Relaxed surfaces of YAu2 (I4/mmm)

Miller indices refer to the conventional cell with roughly a = 3.7 Å, c = 9.0 Å. A slab's termination, or an adsorbate's site, needn't be the most stable one. Unless it was free, the lattice is the bulk crystal's, which may come from another functional.

A (110) slab (8 Au and 4 Y atoms), relaxed in r2SCAN:
12
Lattice="5.221 0 0 -2.5603 4.5501 0 0 0 23.2064" pbc="T T F"
Y 0 0 7.609
Au 2.607 1.528 7.72
Au 0.053 3.022 7.72
Au 3.953 0.742 10.278
Y 1.33 2.275 10.29
Au -1.292 3.809 10.278
Y 0 0 12.917
Au 2.598 1.534 12.928
Au 0.062 3.017 12.928
Au 3.944 0.747 15.487
Au -1.283 3.803 15.487
Y 1.33 2.275 15.597

A (110) slab with H added as an adsorbate (24 Au, 1 H and 12 Y atoms), relaxed in r2SCAN with the first 18 atoms held:
37
Lattice="-7.7813 4.5501 0 -0.1004 -9.1003 0 0 0 23.2064" pbc="T T F"
Y -2.661 -4.55 6.359
Y -5.221 0 6.359
Y 0 0 6.359
Au -5.274 -3.022 6.47
Au -0.053 -3.022 6.47
Au -7.828 -1.528 6.47
Au -2.607 -1.528 6.47
Au -2.614 1.528 6.47
Au -5.168 3.022 6.47
Au -1.393 -5.292 9.028
Au -3.929 -3.809 9.028
Y -6.551 -2.275 9.04
Y -1.33 -2.275 9.04
Au -3.953 -0.742 9.028
Au -6.489 0.742 9.028
Au -1.268 0.742 9.028
Y -3.891 2.275 9.04
Au -6.513 3.809 9.028
Au -2.704 -7.556 11.705
Y -2.668 -4.541 11.659
Au -5.29 -3.003 11.688
Au -0.053 -3.008 11.654
Au -7.837 -1.538 11.704
Au -2.609 -1.539 11.65
Y -5.221 0.001 11.665
Au -5.153 3.008 11.687
Y -7.775 4.546 11.662
Au -6.569 -5.305 14.232
Au -3.97 -3.792 14.232
Au -3.952 -0.758 14.231
Au -6.476 0.77 14.223
Au -1.397 -5.205 14.263
Y -1.332 -2.279 14.323
Au -1.27 0.647 14.27
Y -3.957 -6.826 14.35
Y -6.589 -2.267 14.36
H -1.194 -6.802 15.231

A (110) slab with H added as an adsorbate (24 Au, 1 H and 12 Y atoms), relaxed in r2SCAN with the first 18 atoms held:
37
Lattice="-7.7813 4.5501 0 -0.1004 -9.1003 0 0 0 23.2064" pbc="T T F"
Y -2.661 -4.55 6.359
Y -5.221 0 6.359
Y 0 0 6.359
Au -5.274 -3.022 6.47
Au -0.053 -3.022 6.47
Au -7.828 -1.528 6.47
Au -2.607 -1.528 6.47
Au -2.614 1.528 6.47
Au -5.168 3.022 6.47
Au -1.393 -5.292 9.028
Au -3.929 -3.809 9.028
Y -6.551 -2.275 9.04
Y -1.33 -2.275 9.04
Au -3.953 -0.742 9.028
Au -6.489 0.742 9.028
Au -1.268 0.742 9.028
Y -3.891 2.275 9.04
Au -6.513 3.809 9.028
Y -2.665 -4.553 11.657
Au -5.292 -3.02 11.685
Au -0.063 -3.008 11.686
Au -7.832 -1.539 11.664
Au -2.601 -1.52 11.664
Y -5.221 0.004 11.657
Y -0.002 0.001 11.665
Au -2.632 1.539 11.685
Au -5.169 3.022 11.748
Au -1.386 -5.311 14.236
Au -3.884 -3.75 14.184
Au -3.934 -0.741 14.236
Au -6.519 0.674 14.186
Au -1.284 0.75 14.234
Y -6.565 -2.29 14.326
Y -1.324 -2.258 14.327
Au -6.527 3.817 14.336
Y -3.905 2.281 14.396
H -5.546 3.236 15.654

A (110) slab with S added as an adsorbate (24 Au, 1 S and 12 Y atoms), relaxed in r2SCAN with the first 18 atoms held:
37
Lattice="-7.7813 4.5501 0 -0.1004 -9.1003 0 0 0 23.2064" pbc="T T F"
Y -2.661 -4.55 6.359
Y -5.221 0 6.359
Y 0 0 6.359
Au -5.274 -3.022 6.47
Au -0.053 -3.022 6.47
Au -7.828 -1.528 6.47
Au -2.607 -1.528 6.47
Au -2.614 1.528 6.47
Au -5.168 3.022 6.47
Au -1.393 -5.292 9.028
Au -3.929 -3.809 9.028
Y -6.551 -2.275 9.04
Y -1.33 -2.275 9.04
Au -3.953 -0.742 9.028
Au -6.489 0.742 9.028
Au -1.268 0.742 9.028
Y -3.891 2.275 9.04
Au -6.513 3.809 9.028
Y -2.63 -4.568 11.631
Au -0.052 -3.019 11.644
Au -2.609 -1.531 11.644
Y -0.03 0.018 11.631
Au -5.255 -6.066 11.739
Au -5.288 -3.035 11.739
Au -7.785 -1.554 11.721
Y -5.221 0 11.703
Au -2.657 1.554 11.721
Au -3.746 -3.676 14.14
Au -6.696 3.676 14.14
Au -1.436 -8.304 14.216
Au -1.325 -5.347 14.216
Y -1.33 -2.275 14.3
Au -3.926 -0.637 14.264
Au -6.516 0.637 14.264
Y -4.055 -6.659 14.523
Y -6.487 -2.441 14.523
S -5.271 -4.55 15.969

A (110) slab with S added as an adsorbate (24 Au, 1 S and 12 Y atoms), relaxed in r2SCAN with the first 18 atoms held:
37
Lattice="-7.7813 4.5501 0 -0.1004 -9.1003 0 0 0 23.2064" pbc="T T F"
Y -2.661 -4.55 6.359
Y -5.221 0 6.359
Y 0 0 6.359
Au -5.274 -3.022 6.47
Au -0.053 -3.022 6.47
Au -7.828 -1.528 6.47
Au -2.607 -1.528 6.47
Au -2.614 1.528 6.47
Au -5.168 3.022 6.47
Au -1.393 -5.292 9.028
Au -3.929 -3.809 9.028
Y -6.551 -2.275 9.04
Y -1.33 -2.275 9.04
Au -3.953 -0.742 9.028
Au -6.489 0.742 9.028
Au -1.268 0.742 9.028
Y -3.891 2.275 9.04
Au -6.513 3.809 9.028
Y 0 0 11.562
Y -2.656 -4.542 11.67
Au -5.295 -3.007 11.725
Au -0.077 -3.011 11.725
Au -7.805 -1.539 11.725
Au -2.586 -1.543 11.725
Y -5.226 -0.008 11.67
Au -2.632 1.539 11.65
Au -5.149 3.011 11.65
Au -1.444 0.844 14.044
Au -6.337 3.706 14.044
Au -1.365 -5.218 14.24
Au -3.878 -3.749 14.24
Au -4.004 -0.801 14.24
Au -6.516 0.668 14.24
Y -3.891 2.275 14.334
Y -6.59 -2.34 14.491
Y -1.292 -2.21 14.491
S 0 0 15.834
